Relaxed structures: Cmcm TiSi2(021) on Fm-3m Au(110)

4 cells of TiSi2(021) on 9 of Au(110), with [100] along [1-11]; the film is strained by +1.1% and −1.1% in the plane and −0.1% along its normal. The learned potential PET-MAD placed the film on the substrate, for up to three pairs of terminations. DFT then relaxed up to 6 Å on each side of the interface, with the rest of the substrate held and the rest of the film rigid, and the same atoms of each slab alone.

The interface (72 Au, 64 Si and 32 Ti atoms), relaxed in r2SCAN+rVV10:
168
Lattice="-5.8147 4.1116 0 -8.722 -12.3348 0 0 0 38.4" pbc="T T F"
Au -10.17 -10.283 7.594
Au -13.077 -6.171 7.594
Au -10.17 -6.171 7.594
Au -7.262 -6.171 7.594
Au -10.17 -2.059 7.594
Au -7.262 -2.059 7.594
Au -4.355 -2.059 7.594
Au -7.262 2.052 7.594
Au -4.355 2.052 7.594
Au -11.625 -8.227 8.852
Au -8.717 -8.227 8.852
Au -11.625 -4.115 8.852
Au -8.717 -4.115 8.852
Au -5.81 -4.115 8.852
Au -8.717 -0.004 8.852
Au -5.81 -0.004 8.852
Au -2.903 -0.004 8.852
Au -5.81 4.108 8.852
Au -10.172 -10.28 10.436
Au -13.079 -6.169 10.436
Au -10.172 -6.169 10.436
Au -7.264 -6.169 10.436
Au -10.172 -2.057 10.436
Au -7.264 -2.057 10.436
Au -4.357 -2.057 10.436
Au -7.264 2.054 10.436
Au -4.357 2.054 10.436
Au -11.628 -8.223 11.851
Au -8.72 -8.223 11.851
Au -11.628 -4.111 11.851
Au -8.72 -4.111 11.851
Au -5.813 -4.111 11.851
Au -8.72 0.001 11.851
Au -5.813 0.001 11.851
Au -2.906 0.001 11.851
Au -5.813 4.112 11.851
Au -7.294 -6.161 13.217
Au -10.149 -2.039 13.231
Au -10.208 -10.295 13.346
Au -10.22 -6.186 13.291
Au -7.218 -2.062 13.315
Au -4.321 -2.056 13.347
Au -7.221 2.106 13.329
Au -4.375 2.079 13.329
Au -7.343 -10.297 13.353
Au -5.855 -8.223 14.628
Au -8.817 -8.223 14.745
Au -8.706 -4.109 14.694
Au -8.621 0.04 14.706
Au -11.742 -8.18 14.788
Au -5.759 -4.133 14.756
Au -5.743 -0.067 14.772
Au -2.9 -0.005 14.795
Au -8.789 -12.263 14.948
Au -7.334 -6.142 15.977
Au -10.004 -2.025 15.995
Au -10.212 -6.087 16.16
Au -7.15 -2.195 16.223
Au -4.393 2.032 16.242
Au -10.244 -10.078 16.349
Au -7.238 1.947 16.252
Au -7.423 -10.113 16.375
Au -4.289 -2.281 16.406
Au -11.455 -3.903 17.358
Au -2.783 0.133 17.604
Au -11.747 -7.9 17.686
Au -8.603 -0.186 17.696
Au -5.677 -0.238 17.67
Au -8.589 -7.853 17.767
Au -8.59 -4.093 17.827
Au -5.853 -5.239 18.05
Au -5.884 3.655 17.995
Si -7.638 -10.789 18.938
Si -10.288 -9.267 18.932
Si -4.646 -3.349 18.886
Si -7.421 -1.938 18.869
Si -8.554 -6.083 19.461
Si -2.746 -1.109 19.612
Si -5.607 1.159 19.557
Si -11.45 -4.185 19.665
Ti -9.963 -2.051 20.101
Ti -9.974 -11.356 20.233
Ti -12.853 -9.22 20.172
Ti -7.064 -4.085 20.242
Ti -8.115 -8.719 20.439
Ti -11.035 -6.647 20.415
Ti -5.239 -1.447 20.422
Ti -8.109 0.576 20.446
Si -6.66 -6.56 20.962
Si -9.53 -4.523 21.045
Si -3.731 0.629 21.007
Si -6.647 2.687 21.054
Si -10.593 -9.133 21.327
Si -4.778 -3.984 21.302
Si -7.72 -1.906 21.305
Si -13.52 -7.105 21.358
Si -9.353 -7.34 22.221
Si -12.262 -5.315 22.238
Si -3.552 -2.206 22.238
Si -6.454 -0.14 22.235
Si -7.593 -4.865 22.645
Si -10.506 -2.787 22.605
Si -4.676 2.334 22.628
Si -1.794 0.283 22.66
Ti -9.02 -9.955 23.247
Ti -6.116 -2.756 23.235
Ti -9.016 -0.692 23.244
Ti -11.918 -7.9 23.25
Ti -7.153 -7.317 23.544
Ti -10.06 -5.258 23.554
Ti -4.254 -0.118 23.563
Ti -7.153 1.938 23.561
Si -11.491 -10.359 24.182
Si -14.393 -8.308 24.182
Si -5.67 -5.221 24.171
Si -8.586 -3.161 24.17
Si -9.707 -7.843 24.556
Si -12.615 -5.787 24.556
Si -3.893 -2.704 24.556
Si -6.8 -0.648 24.556
Si -8.43 -6.032 25.394
Si -11.338 -3.977 25.394
Si -2.616 -0.893 25.394
Si -5.523 1.163 25.394
Si -9.552 -10.704 25.756
Si -12.459 -8.649 25.756
Si -6.645 -3.509 25.756
Si -9.552 -1.453 25.756
Ti -8.087 -8.633 26.373
Ti -10.994 -6.577 26.373
Ti -5.179 -1.438 26.373
Ti -8.087 0.618 26.373
Ti -6.206 -5.973 26.647
Ti -9.113 -3.917 26.647
Ti -3.298 1.222 26.647
Ti -6.206 3.278 26.647
Si -10.55 -9.035 27.31
Si -13.458 -6.979 27.31
Si -4.736 -3.896 27.31
Si -7.643 -1.84 27.31
Si -8.809 -6.57 27.719
Si -11.717 -4.514 27.719
Si -2.995 -1.431 27.719
Si -5.902 0.625 27.719
Si -7.516 -4.743 28.503
Si -10.423 -2.687 28.503
Si -1.701 0.396 28.503
Si -4.609 2.452 28.503
Si -8.597 -9.358 28.935
Si -11.504 -7.302 28.935
Si -5.69 -2.163 28.935
Si -8.597 -0.107 28.935
Ti -7.112 -7.255 29.527
Ti -10.02 -5.199 29.527
Ti -4.205 -0.059 29.527
Ti -7.112 1.996 29.527
Ti -11.088 -9.795 29.769
Ti -13.995 -7.739 29.769
Ti -5.273 -4.656 29.769
Ti -8.181 -2.6 29.769
Si -9.63 -7.739 30.435
Si -12.537 -5.684 30.435
Si -3.815 -2.6 30.435
Si -6.723 -0.544 30.435
Si -7.647 -4.926 30.812
Si -10.554 -2.87 30.812
Si -1.832 0.213 30.812
Si -4.739 2.269 30.812

The strained slab of Cmcm TiSi2(021) alone (64 Si and 32 Ti atoms), relaxed in r2SCAN+rVV10:
96
Lattice="-5.8147 4.1116 0 -8.722 -12.3348 0 0 0 25.6" pbc="T T F"
Si -10.512 -8.957 6.969
Si -13.419 -6.901 6.969
Si -4.697 -3.817 6.969
Si -7.604 -1.762 6.969
Si -8.551 -6.184 7.256
Si -11.458 -4.128 7.256
Si -2.736 -1.045 7.256
Si -5.644 1.011 7.256
Ti -9.992 -11.306 7.963
Ti -12.9 -9.25 7.963
Ti -7.085 -4.111 7.963
Ti -9.992 -2.055 7.963
Ti -8.17 -8.729 8.268
Ti -11.077 -6.673 8.268
Ti -5.263 -1.534 8.268
Ti -8.17 0.522 8.268
Si -6.678 -6.619 8.755
Si -9.585 -4.563 8.755
Si -3.771 0.576 8.755
Si -6.678 2.632 8.755
Si -10.659 -9.166 9.263
Si -13.567 -7.11 9.263
Si -4.845 -4.027 9.263
Si -7.752 -1.971 9.263
Si -9.369 -7.34 10.046
Si -12.276 -5.285 10.046
Si -3.554 -2.201 10.046
Si -6.461 -0.145 10.046
Si -7.638 -4.893 10.429
Si -10.546 -2.838 10.429
Si -1.824 0.246 10.429
Si -4.731 2.302 10.429
Ti -9.058 -9.985 11.098
Ti -11.965 -7.929 11.098
Ti -6.151 -2.79 11.098
Ti -9.058 -0.734 11.098
Ti -7.187 -7.338 11.385
Ti -10.094 -5.282 11.385
Ti -4.279 -0.143 11.385
Ti -7.187 1.913 11.385
Si -5.717 -5.26 12.001
Si -8.624 -3.204 12.001
Si -2.809 1.936 12.001
Si -5.717 3.992 12.001
Si -9.741 -7.869 12.385
Si -12.648 -5.813 12.385
Si -3.926 -2.729 12.385
Si -6.834 -0.674 12.385
Si -8.464 -6.059 13.223
Si -11.371 -4.003 13.223
Si -2.649 -0.919 13.223
Si -5.557 1.137 13.223
Si -9.586 -10.73 13.585
Si -12.493 -8.675 13.585
Si -6.678 -3.535 13.585
Si -9.586 -1.479 13.585
Ti -8.121 -8.659 14.202
Ti -11.028 -6.603 14.202
Ti -5.213 -1.464 14.202
Ti -8.121 0.592 14.202
Ti -6.239 -5.999 14.476
Ti -9.147 -3.943 14.476
Ti -3.332 1.196 14.476
Ti -6.239 3.252 14.476
Si -10.584 -9.061 15.139
Si -13.492 -7.006 15.139
Si -4.769 -3.922 15.139
Si -7.677 -1.866 15.139
Si -8.843 -6.596 15.548
Si -11.75 -4.54 15.548
Si -3.028 -1.457 15.548
Si -5.936 0.599 15.548
Si -7.55 -4.769 16.332
Si -10.457 -2.713 16.332
Si -1.735 0.37 16.332
Si -4.642 2.426 16.332
Si -8.631 -9.384 16.764
Si -11.538 -7.328 16.764
Si -5.723 -2.189 16.764
Si -8.631 -0.133 16.764
Ti -7.146 -7.281 17.356
Ti -10.053 -5.225 17.356
Ti -4.239 -0.085 17.356
Ti -7.146 1.97 17.356
Ti -11.122 -9.821 17.598
Ti -14.029 -7.765 17.598
Ti -5.307 -4.682 17.598
Ti -8.214 -2.626 17.598
Si -9.664 -7.765 18.265
Si -12.571 -5.71 18.265
Si -3.849 -2.626 18.265
Si -6.756 -0.57 18.265
Si -7.681 -4.952 18.642
Si -10.588 -2.896 18.642
Si -1.866 0.187 18.642
Si -4.773 2.243 18.642
